Relaxed structures: C2/m TaAs2(10-1) on R-3m Ba3P2O8(01-15)

4 cells of TaAs2(10-1) on 2 of Ba3P2O8(01-15), with [1-21] along [12-3-1]; the film is strained by +1.1% and −0.9% in the plane and +0.1% along its normal. The learned potential PET-MAD placed the film on the substrate, for up to three pairs of terminations. DFT then relaxed up to 6 Å on each side of the interface, with the rest of the substrate held and the rest of the film rigid, and the same atoms of each slab alone.

The interface (64 As, 36 Ba, 96 O, 24 P and 32 Ta atoms), relaxed in r2SCAN+rVV10:
252
Lattice="2.7875 10.644 0 -11.1501 0 0 0 0 48" pbc="T T F"
O -5.155 1.7 7.316
O 0.42 1.7 7.316
O -4.32 5.199 7.41
O 1.255 5.199 7.41
O -6.9 5.094 7.547
O -1.325 5.094 7.547
O -8.286 9.874 7.936
O -2.711 9.874 7.936
Ba -8.541 3.121 8.243
Ba -2.966 3.121 8.243
P -5.577 5.345 8.267
P -0.002 5.345 8.267
P -5.444 0.714 8.427
P 0.131 0.714 8.427
Ba -8.348 7.083 8.487
Ba -2.773 7.083 8.487
Ba -5.511 9.55 8.461
Ba 0.065 9.55 8.461
O -5.599 6.863 8.734
O -0.024 6.863 8.734
O -6.793 1.027 9.159
O -1.218 1.027 9.159
O -9.846 0.859 9.467
O -4.271 0.859 9.467
O -5.46 4.442 9.52
O 0.115 4.442 9.52
O -8.347 5.55 10.554
O -2.772 5.55 10.554
O -7.084 8.718 10.577
O -4.041 8.732 10.553
O -1.509 8.718 10.577
O 1.534 8.732 10.553
O -8.363 3.064 11.031
O -2.788 3.064 11.031
Ba -5.591 2.567 11.326
Ba -0.016 2.567 11.326
P -8.354 8.924 11.437
P -2.779 8.924 11.437
Ba -5.571 6.67 11.525
Ba 0.005 6.67 11.525
Ba -8.37 0.219 11.744
Ba -2.795 0.219 11.744
P -8.362 4.487 11.659
P -2.787 4.487 11.659
O -8.371 10.374 11.989
O -2.796 10.374 11.989
O -9.622 4.659 12.548
O -7.103 4.659 12.548
O -4.047 4.659 12.548
O -1.528 4.659 12.548
O -8.363 7.915 12.593
O -2.788 7.915 12.593
O -9.622 1.723 13.717
O -7.103 1.723 13.717
O -4.047 1.723 13.717
O -1.528 1.723 13.717
O -5.575 9.111 13.671
O 0 9.111 13.671
O -5.575 6.659 14.28
O 0 6.659 14.28
P -8.363 1.925 14.594
P -2.788 1.925 14.594
Ba -8.363 6.189 14.587
Ba -2.787 6.189 14.587
Ba -8.363 10.338 14.712
Ba -2.787 10.338 14.712
Ba -5.575 3.843 14.838
Ba 0 3.843 14.838
P -5.575 8.106 14.831
P 0 8.106 14.831
O -8.363 3.372 15.145
O -2.787 3.372 15.145
O -6.835 8.309 15.708
O -4.315 8.309 15.708
O -1.26 8.309 15.708
O 1.26 8.309 15.708
O -8.363 0.921 15.753
O -2.787 0.921 15.753
O -5.575 2.117 16.832
O 0 2.117 16.832
O -6.835 5.373 16.877
O -4.315 5.373 16.877
O -1.26 5.373 16.877
O 1.26 5.373 16.877
O -8.363 10.309 17.44
O -2.787 10.309 17.44
Ba -5.575 9.839 17.747
Ba 0 9.839 17.747
P -5.575 5.575 17.754
P 0 5.575 17.754
Ba -8.363 3.344 17.873
Ba -2.788 3.344 17.873
P -5.575 1.112 17.991
P 0 1.112 17.991
Ba -8.363 7.493 17.998
Ba -2.787 7.493 17.998
O -5.575 7.022 18.305
O 0 7.022 18.305
O -9.89 1.315 18.868
O -6.835 1.315 18.868
O -4.315 1.315 18.868
O -1.26 1.315 18.868
O -5.575 4.571 18.914
O 0 4.571 18.914
O -8.363 5.767 19.992
O -2.787 5.767 19.992
O -7.103 9.023 20.038
O -4.047 9.023 20.038
O -1.528 9.023 20.038
O 1.528 9.023 20.038
O -8.361 3.303 20.566
O -2.78 3.285 20.616
Ba -5.6 2.833 20.837
Ba 0.012 2.833 20.876
P -8.366 9.188 20.928
P -2.785 9.188 20.932
Ba -5.563 6.986 21.047
Ba -0.009 6.971 21.024
P -8.366 4.748 21.139
Ba -8.368 0.442 21.152
P -2.786 4.748 21.156
Ba -2.782 0.48 21.296
O -2.789 10.623 21.545
O -8.364 10.615 21.553
O -9.636 4.93 22.01
O -7.1 4.938 22.012
O -4.063 4.911 22.017
O -1.522 4.928 22.037
O -8.34 8.12 22.026
O -2.831 8.129 22.039
O -0.063 9.1 22.761
O -9.64 2.074 23.09
O -7.085 2.107 23.095
O -5.629 9.232 23.115
O -1.463 1.974 23.678
O -3.974 1.814 23.806
O -5.521 6.761 23.771
O 0.03 6.818 23.855
P -8.368 2.272 23.98
Ba -8.387 6.531 24.055
P -0.006 8.38 24.116
Ba -5.58 4.088 24.201
Ba -2.753 6.567 24.182
Ba 0.038 4.129 24.307
P -5.575 8.234 24.303
Ba -8.021 10.559 24.322
Ba -3.08 10.554 24.303
P -2.713 2.35 24.513
O -8.411 3.709 24.539
O -2.818 3.88 24.638
O 1.29 8.755 24.834
O -1.288 8.65 24.907
O -8.347 1.179 25.036
O -6.863 8.34 25.125
O -4.307 8.473 25.114
O -2.534 1.76 25.948
As -5.24 2.03 27.175
As -7.159 4.709 27.231
As 1.866 7.27 27.288
As -0.229 9.866 27.294
As -0.021 1.574 27.594
As -2.124 4.37 27.603
As -4.295 6.867 27.758
As -6.375 9.584 27.754
Ta -2.611 1.817 28.076
Ta -4.714 4.423 28.394
Ta -6.809 7.105 28.405
Ta 2.252 9.742 28.389
Ta -7.082 2.637 28.93
Ta -2.145 10.627 28.922
Ta -9.149 5.27 28.973
Ta -0.095 7.916 28.983
As -9.741 2.68 29.249
As -7.622 0.05 29.295
As -0.679 5.347 29.301
As -2.748 8.036 29.295
As -4.574 2.348 30.057
As -6.72 5.012 30.124
As -8.822 7.665 30.136
As 0.249 10.382 30.065
As -1.638 2.502 30.71
As -3.725 5.166 30.772
As -5.819 7.826 30.776
As -7.91 10.482 30.765
As -7.706 2.119 31.436
As -9.809 4.782 31.45
As -2.838 10.119 31.421
As -0.76 7.451 31.464
Ta -10.33 2.248 31.895
Ta -1.267 4.905 31.916
Ta -3.365 7.58 31.917
Ta -5.445 10.234 31.918
Ta -1.541 0.439 32.499
Ta -3.632 3.1 32.499
Ta -5.722 5.761 32.499
Ta -7.813 8.422 32.499
As -4.163 0.559 33.031
As -6.253 3.22 33.031
As -8.344 5.881 33.031
As 0.715 8.542 33.031
As -10.253 0.169 33.68
As -1.193 2.829 33.68
As -3.284 5.491 33.68
As -5.374 8.152 33.68
As -7.266 0.329 34.389
As -9.357 2.99 34.389
As -0.297 5.651 34.389
As -2.388 8.312 34.389
As -4.3 2.603 35.035
As -6.391 5.264 35.035
As -8.481 7.925 35.035
As 0.578 10.586 35.035
Ta -4.827 0.06 35.567
Ta -6.918 2.721 35.567
Ta -9.009 5.382 35.567
Ta 0.051 8.043 35.567
Ta -9.284 0.911 36.154
Ta -0.224 3.572 36.154
Ta -2.315 6.233 36.154
Ta -4.406 8.894 36.154
As -0.75 1.03 36.641
As -2.84 3.692 36.641
As -4.931 6.353 36.641
As -7.022 9.014 36.641
As -6.851 0.643 37.314
As -8.942 3.304 37.314
As 0.118 5.965 37.314
As -1.973 8.626 37.314
As -3.838 0.808 37.938
As -5.929 3.469 37.938
As -8.02 6.13 37.938
As 1.04 8.791 37.938
As -9.915 0.441 38.804
As -0.856 3.102 38.804
As -2.946 5.763 38.804
As -5.037 8.424 38.804
Ta -1.445 0.51 39.124
Ta -3.536 3.171 39.124
Ta -5.626 5.832 39.124
Ta -7.717 8.493 39.124
Ta -5.871 1.381 39.668
Ta -7.962 4.042 39.668
Ta 1.098 6.703 39.668
Ta -0.993 9.364 39.668
As -8.396 1.564 40.363
As 0.664 4.225 40.363
As -1.427 6.886 40.363
As -3.518 9.547 40.363
As -3.418 1.132 40.84
As -5.509 3.793 40.84
As -7.599 6.454 40.84
As 1.46 9.115 40.84

The strained slab of C2/m TaAs2(10-1) alone (64 As and 32 Ta atoms), relaxed in r2SCAN+rVV10:
96
Lattice="2.7875 10.644 0 -11.1501 0 0 0 0 26.88" pbc="T T F"
As -5.197 1.622 6.603
As -7.288 4.283 6.603
As 1.772 6.944 6.603
As -0.319 9.605 6.603
As -0.217 1.189 7.107
As -2.308 3.85 7.107
As -4.399 6.511 7.107
As -6.489 9.172 7.107
Ta -2.732 1.383 7.791
Ta -4.822 4.044 7.791
Ta -6.913 6.705 7.791
Ta 2.146 9.366 7.791
Ta -7.164 2.246 8.33
Ta -9.254 4.907 8.33
Ta -0.195 7.568 8.33
Ta -2.285 10.229 8.33
As -9.841 2.32 8.673
As -0.782 4.981 8.673
As -2.873 7.642 8.673
As -4.963 10.303 8.673
As -4.748 1.966 9.514
As -6.839 4.627 9.514
As -8.929 7.288 9.514
As 0.13 9.949 9.514
As -1.75 2.119 10.172
As -3.84 4.78 10.172
As -5.931 7.441 10.172
As -8.022 10.102 10.172
As -7.831 1.746 10.832
As -9.922 4.407 10.832
As -0.862 7.067 10.832
As -2.953 9.729 10.832
Ta -10.441 1.869 11.312
Ta -1.381 4.531 11.312
Ta -3.472 7.191 11.312
Ta -5.563 9.853 11.312
Ta -1.659 0.053 11.905
Ta -3.75 2.714 11.905
Ta -5.84 5.375 11.905
Ta -7.931 8.036 11.905
As -4.281 0.173 12.437
As -6.372 2.834 12.437
As -8.462 5.495 12.437
As 0.597 8.156 12.437
As -1.311 2.444 13.086
As -3.402 5.105 13.086
As -5.492 7.766 13.086
As -7.583 10.427 13.086
As -9.475 2.604 13.796
As -0.415 5.265 13.796
As -2.506 7.926 13.796
As -4.597 10.587 13.796
As -4.418 2.217 14.441
As -6.508 4.878 14.441
As -8.599 7.539 14.441
As 0.46 10.2 14.441
Ta -7.036 2.335 14.974
Ta -9.127 4.996 14.974
Ta -0.067 7.657 14.974
Ta -2.158 10.318 14.974
Ta -9.402 0.525 15.56
Ta -0.342 3.187 15.56
Ta -2.433 5.848 15.56
Ta -4.524 8.508 15.56
As -0.868 0.645 16.048
As -2.958 3.306 16.048
As -5.049 5.967 16.048
As -7.14 8.628 16.048
As -6.969 0.258 16.72
As -9.06 2.919 16.72
As 0 5.58 16.72
As -2.091 8.241 16.72
As -3.956 0.422 17.345
As -6.047 3.083 17.345
As -8.138 5.744 17.345
As 0.922 8.405 17.345
As -10.033 0.055 18.211
As -0.974 2.716 18.211
As -3.064 5.377 18.211
As -5.155 8.038 18.211
Ta -1.563 0.124 18.53
Ta -3.654 2.785 18.53
Ta -5.744 5.446 18.53
Ta -7.835 8.107 18.53
Ta -5.989 0.995 19.075
Ta -8.079 3.656 19.075
Ta 0.98 6.317 19.075
Ta -1.111 8.978 19.075
As -8.514 1.178 19.77
As 0.546 3.839 19.77
As -1.545 6.5 19.77
As -3.636 9.161 19.77
As -3.536 0.747 20.246
As -5.627 3.408 20.246
As -7.717 6.069 20.246
As 1.342 8.729 20.246
